Relaxed structures from a DFT study of AsH3 adsorbed on bare NiSi(010), in the setting Pnma, whose b is the shortest axis

They can include metastable forms and reference structures, such as a clean host or a free molecule. Learned potentials proposed many of the starting structures, and made any amorphous part.

A slab (AsH3Ni40Si40), relaxed in r2SCAN+rVV10 with the first 32 atoms held:
84
Lattice="10.1792 0 0 0 11.0949 0 0 0 24" pbc="T T F"
Si 4.181 0.468 5
Si 9.271 0.468 5
Si 1.636 2.305 5
Si 6.726 2.305 5
Ni 5.048 3.819 5
Ni 10.138 3.819 5
Ni 2.503 4.502 5
Ni 7.593 4.502 5
Si 4.181 6.016 5
Si 9.271 6.016 5
Si 1.636 7.853 5
Si 6.726 7.853 5
Ni 5.048 9.367 5
Ni 10.138 9.367 5
Ni 2.503 10.049 5
Ni 7.593 10.049 5
Ni 2.586 1.046 6.674
Ni 7.676 1.046 6.674
Ni 0.041 1.728 6.674
Ni 5.131 1.728 6.674
Si 3.453 3.242 6.674
Si 8.543 3.242 6.674
Si 0.908 5.079 6.674
Si 5.998 5.079 6.674
Ni 2.586 6.593 6.674
Ni 7.676 6.593 6.674
Ni 0.041 7.276 6.674
Ni 5.131 7.276 6.674
Si 3.453 8.79 6.674
Si 8.543 8.79 6.674
Si 0.908 10.627 6.674
Si 5.998 10.627 6.674
Si 4.172 5.856 8.206
Si 9.271 5.853 8.203
Si 1.64 8.011 8.199
Si 6.727 8.011 8.203
Ni 10.106 9.457 8.336
Si 4.167 0.559 8.414
Si 9.256 0.561 8.415
Si 1.613 2.205 8.416
Si 6.724 2.209 8.422
Ni 5.038 3.727 8.362
Ni 10.118 3.73 8.362
Ni 2.46 4.399 8.382
Ni 7.57 4.404 8.373
Ni 5.019 9.459 8.358
Ni 2.485 10.138 8.378
Ni 7.573 10.139 8.367
Ni 7.678 6.619 9.649
Ni 0.04 7.264 9.625
Ni 5.131 7.256 9.649
Ni 2.565 6.603 9.65
Si 5.975 5.161 9.917
Si 3.428 8.703 9.92
Si 8.531 8.73 9.924
Si 0.829 5.142 9.98
Ni 2.534 1.088 10.233
Ni 7.648 1.101 10.241
Ni 0.001 1.656 10.231
Ni 5.094 1.67 10.223
Si 3.524 3.316 10.154
Si 8.647 3.35 10.208
Si 0.915 10.531 10.163
Si 6.045 10.549 10.172
Si 1.591 2.784 11.544
Ni 2.487 4.916 11.504
Ni 7.56 4.94 11.519
Ni 5.012 8.936 11.526
Si 4.137 0.019 11.618
Si 6.677 2.758 11.584
Ni 4.984 4.188 11.618
Si 4.274 6.41 11.606
Si 9.335 6.465 11.566
Si 1.751 7.47 11.61
Si 6.813 7.465 11.606
Ni 10.103 8.908 11.554
Ni 2.428 9.699 11.595
Ni 7.526 9.685 11.62
Si 9.231 0.015 11.674
Ni 10.075 4.234 11.825
As 9.674 3.726 14.066
H 8.379 3.084 14.501
H 0.414 2.824 14.855
H 9.652 4.86 15.061

A slab (AsH3Ni40Si40), relaxed in r2SCAN+rVV10 with the first 32 atoms held:
84
Lattice="10.1792 0 0 0 11.0949 0 0 0 24" pbc="T T F"
Si 4.181 0.468 5
Si 9.271 0.468 5
Si 1.636 2.305 5
Si 6.726 2.305 5
Ni 5.048 3.819 5
Ni 10.138 3.819 5
Ni 2.503 4.502 5
Ni 7.593 4.502 5
Si 4.181 6.016 5
Si 9.271 6.016 5
Si 1.636 7.853 5
Si 6.726 7.853 5
Ni 5.048 9.367 5
Ni 10.138 9.367 5
Ni 2.503 10.049 5
Ni 7.593 10.049 5
Ni 2.586 1.046 6.674
Ni 7.676 1.046 6.674
Ni 0.041 1.728 6.674
Ni 5.131 1.728 6.674
Si 3.453 3.242 6.674
Si 8.543 3.242 6.674
Si 0.908 5.079 6.674
Si 5.998 5.079 6.674
Ni 2.586 6.593 6.674
Ni 7.676 6.593 6.674
Ni 0.041 7.276 6.674
Ni 5.131 7.276 6.674
Si 3.453 8.79 6.674
Si 8.543 8.79 6.674
Si 0.908 10.627 6.674
Si 5.998 10.627 6.674
Si 4.18 5.854 8.203
Si 9.262 5.857 8.207
Si 1.637 8.009 8.205
Si 6.731 8.011 8.199
Ni 5.016 9.456 8.335
Si 4.166 0.56 8.413
Si 9.256 0.56 8.415
Si 1.633 2.21 8.423
Si 6.704 2.206 8.416
Ni 5.028 3.731 8.361
Ni 10.124 3.728 8.364
Ni 2.479 4.405 8.371
Ni 7.549 4.401 8.38
Ni 10.108 9.458 8.358
Ni 2.483 10.138 8.368
Ni 7.575 10.138 8.378
Ni 5.13 7.264 9.623
Ni 2.588 6.617 9.653
Ni 7.655 6.602 9.653
Ni 0.042 7.255 9.653
Si 0.884 5.158 9.918
Si 3.441 8.728 9.923
Si 8.517 8.703 9.922
Si 5.92 5.141 9.98
Ni 2.558 1.102 10.241
Ni 7.621 1.092 10.236
Ni 0 1.673 10.225
Ni 5.091 1.658 10.225
Si 3.554 3.349 10.202
Si 8.602 3.316 10.158
Si 6.008 10.532 10.161
Si 0.952 10.552 10.171
Ni 2.468 4.933 11.52
Ni 7.572 4.917 11.512
Ni 10.101 8.939 11.527
Si 9.225 0.021 11.618
Si 1.585 2.754 11.586
Si 6.673 2.783 11.561
Ni 10.07 4.184 11.615
Si 9.363 6.407 11.609
Si 4.246 6.469 11.565
Si 1.724 7.469 11.609
Si 6.841 7.471 11.611
Ni 5.014 8.909 11.551
Ni 2.436 9.688 11.616
Ni 7.517 9.7 11.596
Si 4.144 0.013 11.664
Ni 4.979 4.24 11.823
As 4.389 3.616 13.985
H 3.643 2.311 14.133
H 3.458 4.457 14.82
H 5.423 3.367 15.061

A slab (AsH3Ni40Si40), relaxed in r2SCAN+rVV10 with the first 32 atoms held:
84
Lattice="10.1792 0 0 0 11.0949 0 0 0 24" pbc="T T F"
Si 4.181 0.468 5
Si 9.271 0.468 5
Si 1.636 2.305 5
Si 6.726 2.305 5
Ni 5.048 3.819 5
Ni 10.138 3.819 5
Ni 2.503 4.502 5
Ni 7.593 4.502 5
Si 4.181 6.016 5
Si 9.271 6.016 5
Si 1.636 7.853 5
Si 6.726 7.853 5
Ni 5.048 9.367 5
Ni 10.138 9.367 5
Ni 2.503 10.049 5
Ni 7.593 10.049 5
Ni 2.586 1.046 6.674
Ni 7.676 1.046 6.674
Ni 0.041 1.728 6.674
Ni 5.131 1.728 6.674
Si 3.453 3.242 6.674
Si 8.543 3.242 6.674
Si 0.908 5.079 6.674
Si 5.998 5.079 6.674
Ni 2.586 6.593 6.674
Ni 7.676 6.593 6.674
Ni 0.041 7.276 6.674
Ni 5.131 7.276 6.674
Si 3.453 8.79 6.674
Si 8.543 8.79 6.674
Si 0.908 10.627 6.674
Si 5.998 10.627 6.674
Si 4.174 5.872 8.208
Si 9.276 5.87 8.222
Si 1.62 8.004 8.216
Si 6.739 7.998 8.212
Ni 5.02 9.448 8.337
Si 4.174 0.548 8.411
Si 9.27 0.565 8.427
Si 1.618 2.225 8.397
Si 6.711 2.224 8.401
Ni 5.038 3.743 8.359
Ni 10.117 3.731 8.385
Ni 2.463 4.418 8.352
Ni 7.57 4.409 8.371
Ni 10.108 9.461 8.383
Ni 2.481 10.14 8.368
Ni 7.585 10.134 8.364
Ni 2.569 6.616 9.647
Ni 7.694 6.608 9.682
Ni 0.035 7.242 9.724
Ni 5.135 7.27 9.651
Si 5.986 5.164 9.919
Si 3.419 8.714 9.912
Si 8.512 8.714 9.936
Si 0.877 5.104 9.959
Si 3.484 3.304 10.104
Si 6.047 10.56 10.133
Ni 2.565 1.1 10.168
Ni 7.65 1.075 10.16
Ni 0.045 1.695 10.219
Ni 5.098 1.68 10.208
Si 8.534 3.277 10.181
Si 0.922 10.614 10.171
Ni 2.508 4.931 11.479
Ni 7.547 4.853 11.506
Ni 5.018 8.979 11.494
Ni 10.103 9.068 11.493
Si 4.154 0.058 11.589
Ni 4.968 4.156 11.562
Si 9.415 6.186 11.6
Si 4.277 6.402 11.591
Si 1.687 7.514 11.574
Si 6.81 7.498 11.605
Ni 2.439 9.737 11.582
Ni 7.523 9.73 11.603
Si 9.192 0.145 11.71
Si 6.631 2.62 11.718
Ni 10.159 3.941 11.688
Si 1.891 2.709 11.841
H 2.639 2.242 13.044
H 6.885 2.047 13.076
As 9.745 2.027 13.106
H 0.824 1.373 13.665

A slab (AsH3Ni40Si40), relaxed in rev-vdW-DF2 with the first 32 atoms held:
84
Lattice="10.2708 0 0 0 11.1947 0 0 0 24.216" pbc="T T F"
Si 4.219 0.472 5.045
Si 9.354 0.472 5.045
Si 1.651 2.326 5.045
Si 6.787 2.326 5.045
Ni 5.093 3.853 5.045
Ni 10.229 3.853 5.045
Ni 2.526 4.543 5.045
Ni 7.661 4.543 5.045
Si 4.219 6.07 5.045
Si 9.354 6.07 5.045
Si 1.651 7.924 5.045
Si 6.787 7.924 5.045
Ni 5.093 9.451 5.045
Ni 10.229 9.451 5.045
Ni 2.526 10.139 5.045
Ni 7.661 10.139 5.045
Ni 2.609 1.055 6.734
Ni 7.745 1.055 6.734
Ni 0.041 1.744 6.734
Ni 5.177 1.744 6.734
Si 3.484 3.271 6.734
Si 8.62 3.271 6.734
Si 0.916 5.125 6.734
Si 6.052 5.125 6.734
Ni 2.609 6.652 6.734
Ni 7.745 6.652 6.734
Ni 0.041 7.341 6.734
Ni 5.177 7.341 6.734
Si 3.484 8.869 6.734
Si 8.62 8.869 6.734
Si 0.916 10.723 6.734
Si 6.052 10.723 6.734
Si 4.216 5.946 8.298
Si 9.343 5.947 8.303
Si 6.767 8.048 8.307
Si 1.639 8.054 8.3
Ni 5.074 3.784 8.438
Ni 10.207 3.783 8.432
Ni 2.498 4.466 8.404
Ni 7.634 4.464 8.425
Ni 5.051 9.536 8.441
Ni 10.208 9.535 8.438
Ni 2.505 10.21 8.423
Ni 7.646 10.213 8.426
Si 4.182 0.559 8.479
Si 9.337 0.555 8.486
Si 1.622 2.244 8.477
Si 6.757 2.245 8.477
Ni 2.61 6.668 9.772
Ni 7.743 6.677 9.811
Ni 0.041 7.314 9.806
Ni 5.158 7.328 9.814
Si 0.917 5.173 10.012
Si 6.04 5.191 10.016
Si 8.606 8.808 10.01
Si 3.425 8.826 10.072
Si 8.657 3.327 10.226
Si 3.494 3.358 10.221
Si 6.099 10.661 10.21
Ni 2.574 1.117 10.287
Ni 7.705 1.101 10.278
Ni 0.018 1.694 10.296
Ni 5.126 1.706 10.283
Si 1.01 10.633 10.258
Ni 7.628 4.878 11.63
Ni 5.074 9.126 11.621
Ni 10.197 9.103 11.618
Si 4.186 0.074 11.696
Si 9.308 0.09 11.704
Si 6.75 2.699 11.735
Ni 5.031 4.134 11.681
Ni 10.17 4.149 11.692
Ni 2.491 4.931 11.657
Si 4.337 6.355 11.739
Si 9.434 6.36 11.728
Si 1.711 7.548 11.692
Si 6.871 7.627 11.734
Ni 7.6 9.845 11.693
Si 1.624 2.725 11.77
Ni 2.465 9.79 11.896
As 1.86 10.443 14.075
H 1.083 0.557 14.212
H 0.937 9.593 14.941
H 2.9 10.734 15.16

A slab (AsH3Ni40Si40), relaxed in vdW-DF2 with the first 32 atoms held:
84
Lattice="10.5823 0 0 0 11.5342 0 0 0 24.9504" pbc="T T F"
Si 4.347 0.486 5.198
Si 9.638 0.486 5.198
Si 1.701 2.396 5.198
Si 6.992 2.396 5.198
Ni 5.248 3.97 5.198
Ni 10.54 3.97 5.198
Ni 2.602 4.68 5.198
Ni 7.894 4.68 5.198
Si 4.347 6.254 5.198
Si 9.638 6.254 5.198
Si 1.701 8.164 5.198
Si 6.992 8.164 5.198
Ni 5.248 9.738 5.198
Ni 10.54 9.738 5.198
Ni 2.602 10.447 5.198
Ni 7.894 10.447 5.198
Ni 2.688 1.087 6.938
Ni 7.98 1.087 6.938
Ni 0.043 1.796 6.938
Ni 5.334 1.796 6.938
Si 3.59 3.37 6.938
Si 8.881 3.37 6.938
Si 0.944 5.28 6.938
Si 6.236 5.28 6.938
Ni 2.688 6.854 6.938
Ni 7.98 6.854 6.938
Ni 0.043 7.564 6.938
Ni 5.334 7.564 6.938
Si 3.59 9.138 6.938
Si 8.881 9.138 6.938
Si 0.944 11.048 6.938
Si 6.236 11.048 6.938
Si 4.294 0.468 8.64
Si 6.962 2.417 8.643
Si 4.316 6.23 8.641
Si 9.6 6.22 8.628
Si 1.669 8.203 8.636
Si 6.946 8.196 8.64
Ni 7.898 10.428 8.65
Si 9.613 0.469 8.651
Si 1.667 2.405 8.656
Ni 5.253 4.001 8.662
Ni 10.543 3.992 8.663
Ni 2.606 4.644 8.654
Ni 7.896 4.646 8.67
Ni 5.237 9.777 8.681
Ni 10.548 9.778 8.684
Ni 2.6 10.422 8.659
Ni 5.299 1.751 10.347
Ni 2.655 6.905 10.331
Ni 0.001 7.51 10.337
Ni 2.665 1.141 10.418
Ni 7.952 1.135 10.383
Ni 0.025 1.727 10.403
Si 3.611 3.346 10.398
Si 8.917 3.318 10.404
Si 0.972 5.322 10.381
Si 6.247 5.336 10.389
Ni 7.943 6.907 10.357
Ni 5.283 7.526 10.376
Si 8.887 9.091 10.373
Si 6.276 11.085 10.389
Si 3.565 9.125 10.454
Si 1.04 11.055 10.453
Ni 5.229 4.005 11.922
Ni 10.519 4.018 11.924
Ni 2.586 4.689 11.928
Ni 7.872 4.666 11.904
Ni 10.51 9.72 11.899
Ni 5.245 9.75 11.915
Ni 7.869 10.399 11.93
Si 9.608 0.338 12.045
Si 4.372 0.351 12.017
Si 9.618 6.153 12.049
Si 1.656 8.189 12.042
Si 6.977 2.522 12.058
Si 1.691 2.555 12.072
Si 4.342 6.155 12.076
Si 6.982 8.254 12.069
Ni 2.59 10.363 12.179
As 2.133 10.865 14.598
H 1.241 0.509 15.006
H 1.417 9.823 15.462
H 3.255 11.165 15.601

A slab (AsH3Ni40Si40), relaxed in RPBE with the first 32 atoms held:
84
Lattice="10.3644 0 0 0 11.2968 0 0 0 24.4368" pbc="T T F"
Si 4.257 0.476 5.091
Si 9.44 0.476 5.091
Si 1.666 2.347 5.091
Si 6.848 2.347 5.091
Ni 5.14 3.889 5.091
Ni 10.322 3.889 5.091
Ni 2.549 4.584 5.091
Ni 7.731 4.584 5.091
Si 4.257 6.125 5.091
Si 9.44 6.125 5.091
Si 1.666 7.996 5.091
Si 6.848 7.996 5.091
Ni 5.14 9.537 5.091
Ni 10.322 9.537 5.091
Ni 2.549 10.232 5.091
Ni 7.731 10.232 5.091
Ni 2.633 1.065 6.795
Ni 7.816 1.065 6.795
Ni 0.042 1.759 6.795
Ni 5.224 1.759 6.795
Si 3.516 3.301 6.795
Si 8.699 3.301 6.795
Si 0.924 5.171 6.795
Si 6.107 5.171 6.795
Ni 2.633 6.713 6.795
Ni 7.816 6.713 6.795
Ni 0.042 7.408 6.795
Ni 5.224 7.408 6.795
Si 3.516 8.95 6.795
Si 8.699 8.95 6.795
Si 0.924 10.82 6.795
Si 6.107 10.82 6.795
Si 4.26 5.94 8.327
Si 9.437 5.941 8.331
Si 1.662 8.187 8.331
Si 6.833 8.184 8.336
Ni 5.119 3.782 8.533
Ni 10.297 3.782 8.526
Ni 2.512 4.474 8.492
Ni 7.695 4.471 8.513
Ni 5.088 9.662 8.542
Ni 10.295 9.658 8.536
Ni 2.524 10.337 8.525
Ni 7.715 10.34 8.521
Si 4.233 0.591 8.565
Si 9.433 0.587 8.572
Si 1.648 2.243 8.561
Si 6.833 2.239 8.569
Ni 2.625 6.729 9.748
Ni 7.808 6.736 9.774
Ni 0.038 7.377 9.776
Ni 5.195 7.392 9.777
Si 0.906 5.241 10.081
Si 6.076 5.265 10.081
Si 8.668 8.857 10.076
Si 3.427 8.876 10.152
Ni 2.587 1.149 10.415
Ni 7.774 1.127 10.422
Ni 0.009 1.696 10.431
Ni 5.166 1.705 10.427
Si 3.546 3.408 10.359
Si 8.752 3.386 10.369
Si 1.069 10.685 10.422
Si 6.185 10.735 10.362
Ni 2.516 5.078 11.742
Ni 7.692 5.053 11.723
Si 1.734 7.501 11.747
Ni 5.125 9.073 11.704
Ni 10.287 9.057 11.714
Si 4.176 11.239 11.702
Si 9.395 11.27 11.741
Si 1.614 2.845 11.822
Si 6.791 2.833 11.793
Ni 5.068 4.285 11.817
Ni 10.253 4.298 11.831
Si 4.378 6.546 11.797
Si 9.528 6.548 11.791
Si 6.953 7.564 11.795
Ni 7.672 9.819 11.834
Ni 2.493 9.737 12.086
As 2.072 10.18 14.404
H 1.295 0.129 14.821
H 1.273 9.201 15.258
H 3.214 10.365 15.404

A slab (AsH3Ni40Si40), relaxed in rev-vdW-DF2 with the first 32 atoms held:
84
Lattice="10.2708 0 0 0 11.1947 0 0 0 24.216" pbc="T T F"
Si 4.219 0.472 5.045
Si 9.354 0.472 5.045
Si 1.651 2.326 5.045
Si 6.787 2.326 5.045
Ni 5.093 3.853 5.045
Ni 10.229 3.853 5.045
Ni 2.526 4.543 5.045
Ni 7.661 4.543 5.045
Si 4.219 6.07 5.045
Si 9.354 6.07 5.045
Si 1.651 7.924 5.045
Si 6.787 7.924 5.045
Ni 5.093 9.451 5.045
Ni 10.229 9.451 5.045
Ni 2.526 10.139 5.045
Ni 7.661 10.139 5.045
Ni 2.609 1.055 6.734
Ni 7.745 1.055 6.734
Ni 0.041 1.744 6.734
Ni 5.177 1.744 6.734
Si 3.484 3.271 6.734
Si 8.62 3.271 6.734
Si 0.916 5.125 6.734
Si 6.052 5.125 6.734
Ni 2.609 6.652 6.734
Ni 7.745 6.652 6.734
Ni 0.041 7.341 6.734
Ni 5.177 7.341 6.734
Si 3.484 8.869 6.734
Si 8.62 8.869 6.734
Si 0.916 10.723 6.734
Si 6.052 10.723 6.734
Si 4.214 5.903 8.269
Si 9.339 5.928 8.282
Si 1.632 8.08 8.26
Si 6.767 8.083 8.283
Ni 10.205 3.761 8.446
Ni 2.491 4.432 8.435
Ni 7.631 4.443 8.428
Ni 10.19 9.55 8.423
Ni 2.51 10.229 8.428
Si 4.195 0.569 8.473
Si 9.316 0.588 8.505
Si 1.627 2.228 8.486
Si 6.77 2.219 8.504
Ni 5.074 3.759 8.454
Ni 5.048 9.563 8.455
Ni 7.628 10.238 8.464
Ni 2.607 6.671 9.686
Ni 7.738 6.681 9.749
Ni 5.158 7.322 9.731
Ni 0.034 7.33 9.755
Si 0.9 5.202 9.979
Si 6.035 5.208 9.992
Si 3.426 8.798 10.018
Si 8.591 8.81 10.002
Si 8.679 3.324 10.245
Si 0.973 10.675 10.186
Ni 2.609 1.092 10.278
Ni 0.041 1.684 10.346
Ni 5.138 1.715 10.265
Si 3.461 3.321 10.274
Si 6.016 10.691 10.29
Ni 7.701 1.107 10.366
Ni 7.647 4.929 11.595
Ni 2.47 4.994 11.607
Ni 5.019 9.047 11.607
Ni 10.249 9.046 11.577
Si 6.72 2.769 11.711
Ni 5.007 4.197 11.665
Ni 10.188 4.186 11.676
Si 4.318 6.434 11.699
Si 9.464 6.402 11.718
Si 1.747 7.483 11.674
Si 6.867 7.612 11.685
Ni 7.596 9.848 11.67
Si 9.337 0.103 11.806
Ni 2.409 9.764 11.801
Si 4.127 0.088 11.867
Si 1.632 2.694 11.852
H 4.503 0.72 13.182
H 2.048 2.136 13.188
As 0.759 10.572 13.384
H 10.269 9.602 14.316

A slab (AsH3Ni40Si40), relaxed in vdW-DF2 with the first 32 atoms held:
84
Lattice="10.5823 0 0 0 11.5342 0 0 0 24.9504" pbc="T T F"
Si 4.347 0.486 5.198
Si 9.638 0.486 5.198
Si 1.701 2.396 5.198
Si 6.992 2.396 5.198
Ni 5.248 3.97 5.198
Ni 10.54 3.97 5.198
Ni 2.602 4.68 5.198
Ni 7.894 4.68 5.198
Si 4.347 6.254 5.198
Si 9.638 6.254 5.198
Si 1.701 8.164 5.198
Si 6.992 8.164 5.198
Ni 5.248 9.738 5.198
Ni 10.54 9.738 5.198
Ni 2.602 10.447 5.198
Ni 7.894 10.447 5.198
Ni 2.688 1.087 6.938
Ni 7.98 1.087 6.938
Ni 0.043 1.796 6.938
Ni 5.334 1.796 6.938
Si 3.59 3.37 6.938
Si 8.881 3.37 6.938
Si 0.944 5.28 6.938
Si 6.236 5.28 6.938
Ni 2.688 6.854 6.938
Ni 7.98 6.854 6.938
Ni 0.043 7.564 6.938
Ni 5.334 7.564 6.938
Si 3.59 9.138 6.938
Si 8.881 9.138 6.938
Si 0.944 11.048 6.938
Si 6.236 11.048 6.938
Si 4.337 6.184 8.607
Si 9.589 6.213 8.61
Si 1.668 8.233 8.577
Si 6.949 8.224 8.622
Si 4.318 0.495 8.655
Si 9.604 0.516 8.691
Si 1.671 2.38 8.675
Si 6.971 2.384 8.676
Ni 5.262 3.973 8.667
Ni 10.54 3.962 8.662
Ni 2.606 4.608 8.686
Ni 7.897 4.626 8.663
Ni 5.237 9.807 8.709
Ni 10.536 9.797 8.667
Ni 2.611 10.453 8.656
Ni 7.894 10.453 8.668
Ni 2.663 6.878 10.183
Si 0.918 5.372 10.298
Ni 7.947 6.917 10.308
Ni 0.006 7.542 10.263
Ni 5.294 7.523 10.304
Si 8.866 9.091 10.343
Ni 5.313 1.755 10.409
Si 8.935 3.317 10.417
Si 6.255 5.353 10.35
Si 3.529 9.056 10.363
Si 1.016 11.074 10.382
Ni 2.694 1.133 10.461
Ni 7.958 1.153 10.476
Si 3.595 3.309 10.465
Si 6.227 11.13 10.464
Ni 0.048 1.701 10.557
Ni 2.546 4.798 11.812
Ni 10.578 9.615 11.828
Ni 5.173 9.682 11.832
Ni 5.212 4.088 11.899
Ni 10.514 4.105 11.881
Ni 7.912 4.742 11.865
Ni 7.863 10.381 11.902
Si 6.956 2.642 12.046
Si 4.318 6.236 12.033
Si 6.958 8.24 12.036
Si 4.243 0.268 12.146
Si 1.684 2.632 12.125
Si 9.667 6.248 12.065
Si 1.715 8.014 12.057
Ni 2.495 10.245 12.073
Si 9.636 0.269 12.172
H 4.545 0.971 13.43
H 2.04 2.063 13.457
As 0.772 11.046 13.803
H 10.557 9.96 14.576

A slab (AsH3Ni40Si40), relaxed in RPBE with the first 32 atoms held:
84
Lattice="10.3644 0 0 0 11.2968 0 0 0 24.4368" pbc="T T F"
Si 4.257 0.476 5.091
Si 9.44 0.476 5.091
Si 1.666 2.347 5.091
Si 6.848 2.347 5.091
Ni 5.14 3.889 5.091
Ni 10.322 3.889 5.091
Ni 2.549 4.584 5.091
Ni 7.731 4.584 5.091
Si 4.257 6.125 5.091
Si 9.44 6.125 5.091
Si 1.666 7.996 5.091
Si 6.848 7.996 5.091
Ni 5.14 9.537 5.091
Ni 10.322 9.537 5.091
Ni 2.549 10.232 5.091
Ni 7.731 10.232 5.091
Ni 2.633 1.065 6.795
Ni 7.816 1.065 6.795
Ni 0.042 1.759 6.795
Ni 5.224 1.759 6.795
Si 3.516 3.301 6.795
Si 8.699 3.301 6.795
Si 0.924 5.171 6.795
Si 6.107 5.171 6.795
Ni 2.633 6.713 6.795
Ni 7.816 6.713 6.795
Ni 0.042 7.408 6.795
Ni 5.224 7.408 6.795
Si 3.516 8.95 6.795
Si 8.699 8.95 6.795
Si 0.924 10.82 6.795
Si 6.107 10.82 6.795
Si 4.256 5.92 8.317
Si 9.437 5.941 8.329
Si 1.657 8.189 8.309
Si 6.835 8.2 8.327
Ni 5.12 3.771 8.546
Ni 10.3 3.775 8.529
Ni 2.508 4.454 8.518
Ni 7.698 4.46 8.519
Ni 5.087 9.67 8.537
Ni 10.278 9.653 8.502
Ni 2.53 10.341 8.514
Si 4.242 0.589 8.558
Si 9.416 0.607 8.592
Si 1.654 2.229 8.575
Si 6.844 2.22 8.593
Ni 7.698 10.354 8.553
Ni 2.629 6.733 9.716
Ni 5.198 7.394 9.746
Ni 7.806 6.742 9.752
Ni 0.035 7.398 9.775
Si 0.899 5.259 10.062
Si 6.074 5.277 10.068
Si 3.444 8.873 10.106
Si 8.661 8.876 10.081
Si 0.977 10.76 10.302
Ni 2.629 1.098 10.403
Ni 5.18 1.723 10.388
Si 3.482 3.348 10.386
Si 8.778 3.363 10.365
Si 6.068 10.776 10.409
Ni 7.772 1.115 10.494
Ni 0.042 1.692 10.469
Ni 7.715 5.045 11.681
Ni 2.494 5.079 11.703
Si 1.773 7.513 11.738
Si 6.937 7.611 11.741
Ni 5.065 9.064 11.71
Ni 10.335 9.06 11.692
Si 6.78 2.857 11.755
Ni 5.043 4.28 11.772
Ni 10.283 4.276 11.805
Si 4.354 6.549 11.758
Si 9.557 6.525 11.781
Ni 7.659 9.883 11.786
Si 9.427 0.044 11.905
Ni 2.421 9.814 11.927
Si 4.17 0.042 11.974
Si 1.645 2.753 11.963
H 4.565 0.638 13.301
H 2.055 2.232 13.318
As 0.724 10.621 13.523
H 10.314 9.687 14.483
